Relaxed crystal structures

TlAgSc2Te4 (Cmcm), relaxed in HSE06:
{"group": "Cmcm", "cell": {"a": 4.259, "b": 14.407, "c": 15.366}, "sites": [["Tl", "4c", 0, 0.3672, 0.25], ["Ag", "4c", 0, 0.6649, 0.25], ["Sc", "8f", 0, 0.1274, 0.0716], ["Te", "4c", 0, 0.0456, 0.25], ["Te", "8f", 0, 0.2354, 0.5978], ["Te", "4b", 0, 0.5, 0]]}

PbSc2Te4 (Pnma), relaxed in HSE06:
{"group": "Pnma", "cell": {"a": 13.395, "b": 4.198, "c": 15.29}, "sites": [["Pb", "4c", 0.7387, 0.25, 0.6829], ["Sc", "4c", 0.4154, 0.25, 0.0868], ["Sc", "4c", 0.4446, 0.25, 0.6157], ["Te", "4c", 0.2042, 0.25, 0.1571], ["Te", "4c", 0.1242, 0.25, 0.4614], ["Te", "4c", 0.5382, 0.25, 0.7867], ["Te", "4c", 0.4093, 0.25, 0.4282]]}

RbSc5Te8 (C2/m), relaxed in HSE06:
{"group": "C2/m", "cell": {"a": 21.517, "b": 4.168, "c": 10.317, "beta": 104.63}, "sites": [["Rb", "2a", 0, 0, 0], ["Sc", "2d", 0, 0.5, 0.5], ["Sc", "4i", 0.8447, 0, 0.5249], ["Sc", "4i", 0.7941, 0, 0.1567], ["Te", "4i", 0.9244, 0, 0.3369], ["Te", "4i", 0.5836, 0, 0.3151], ["Te", "4i", 0.2625, 0, 0.3437], ["Te", "4i", 0.3348, 0, 0.0052]]}

TlSc3Te5 (C2/m), relaxed in HSE06:
{"group": "C2/m", "cell": {"a": 23.003, "b": 4.164, "c": 14.499, "beta": 122.11}, "sites": [["Tl", "4i", 0.2243, 0, 0.7924], ["Sc", "2a", 0, 0, 0], ["Sc", "2c", 0, 0, 0.5], ["Sc", "4i", 0.5196, 0, 0.78], ["Sc", "4i", 0.3321, 0, 0.6109], ["Te", "4i", 0.7495, 0, 0.6227], ["Te", "4i", 0.419, 0, 0.846], ["Te", "4i", 0.9244, 0, 0.6106], ["Te", "4i", 0.9007, 0, 0.0711], ["Te", "4i", 0.4143, 0, 0.3447]]}

TlSc3Te5 (C2/m), relaxed in HSE06:
{"group": "C2/m", "cell": {"a": 23.179, "b": 4.164, "c": 25.739, "beta": 107.88}, "sites": [["Tl", "4i", 0.1437, 0, 0.4068], ["Tl", "4i", 0.2947, 0, 0.1119], ["Sc", "2a", 0, 0, 0], ["Sc", "2d", 0, 0.5, 0.5], ["Sc", "4i", 0.0445, 0, 0.6978], ["Sc", "4i", 0.1392, 0, 0.6046], ["Sc", "4i", 0.2332, 0, 0.2638], ["Sc", "4i", 0.3808, 0, 0.8816], ["Sc", "4i", 0.4913, 0, 0.8075], ["Te", "4i", 0.0061, 0, 0.5788], ["Te", "4i", 0.0796, 0, 0.8147], ["Te", "4i", 0.1034, 0, 0.2006], ["Te", "4i", 0.1331, 0, 0.0471], ["Te", "4i", 0.256, 0, 0.8128], ["Te", "4i", 0.27, 0, 0.658], ["Te", "4i", 0.3659, 0, 0.4734], ["Te", "4i", 0.3656, 0, 0.31], ["Te", "4i", 0.4565, 0, 0.6903], ["Te", "4i", 0.4871, 0, 0.0748]]}

Tl2BiSc5Te10 (C2/m), relaxed in HSE06:
{"group": "C2/m", "cell": {"a": 23.082, "b": 4.21, "c": 14.932, "beta": 124.44}, "sites": [["Tl", "4i", 0.2553, 0, 0.1949], ["Bi", "2d", 0, 0.5, 0.5], ["Sc", "2b", 0, 0.5, 0], ["Sc", "4i", 0.0268, 0, 0.792], ["Sc", "4i", 0.1673, 0, 0.3892], ["Te", "4i", 0.0788, 0, 0.1547], ["Te", "4i", 0.0961, 0, 0.6786], ["Te", "4i", 0.2501, 0, 0.6203], ["Te", "4i", 0.3947, 0, 0.055], ["Te", "4i", 0.4287, 0, 0.6239]]}

Tl2LuSc5Te10 (C2/m), relaxed in HSE06:
{"group": "C2/m", "cell": {"a": 23.331, "b": 4.191, "c": 25.731, "beta": 107.34}, "sites": [["Tl", "4i", 0.1413, 0, 0.4079], ["Tl", "4i", 0.2944, 0, 0.1106], ["Sc", "2a", 0, 0, 0], ["Sc", "2d", 0, 0.5, 0.5], ["Sc", "4i", 0.0442, 0, 0.6976], ["Sc", "4i", 0.1383, 0, 0.6032], ["Lu", "4i", 0.2318, 0, 0.2651], ["Sc", "4i", 0.3822, 0, 0.8827], ["Sc", "4i", 0.4933, 0, 0.8081], ["Te", "4i", 0.0067, 0, 0.5786], ["Te", "4i", 0.0804, 0, 0.8143], ["Te", "4i", 0.1002, 0, 0.1988], ["Te", "4i", 0.1318, 0, 0.0463], ["Te", "4i", 0.2576, 0, 0.816], ["Te", "4i", 0.2687, 0, 0.6516], ["Te", "4i", 0.3675, 0, 0.4746], ["Te", "4i", 0.3672, 0, 0.3114], ["Te", "4i", 0.4576, 0, 0.6911], ["Te", "4i", 0.487, 0, 0.0745]]}

Tl2LuSc5Te10 (Pm), relaxed in HSE06:
{"group": "Pm", "cell": {"a": 14.691, "b": 4.19, "c": 10.094, "beta": 108.67}, "sites": [["Tl", "1b", 0.312, 0.5, 0.97], ["Tl", "1a", 0.6655, 0, -0.1214], ["Sc", "1b", 0.0544, 0.5, 0.0877], ["Sc", "1a", 0.9188, 0, 0.7474], ["Sc", "1b", 0.1369, 0.5, 0.4692], ["Sc", "1a", 0.8379, 0, 0.3676], ["Lu", "1a", 0.38, 0, 0.4569], ["Sc", "1b", 0.6009, 0.5, 0.3849], ["Te", "1a", 0.1112, 0, -0.0668], ["Te", "1b", 0.8623, 0.5, 0.9024], ["Te", "1b", 0.2483, 0.5, 0.2798], ["Te", "1a", 0.7255, 0, 0.5534], ["Te", "1a", 0.0092, 0, 0.271], ["Te", "1b", 0.9657, 0.5, 0.5658], ["Te", "1a", 0.4763, 0, 0.2298], ["Te", "1b", 0.5133, 0.5, 0.6145], ["Te", "1b", 0.7243, 0.5, 0.2011], ["Te", "1a", 0.2482, 0, 0.6395]]}
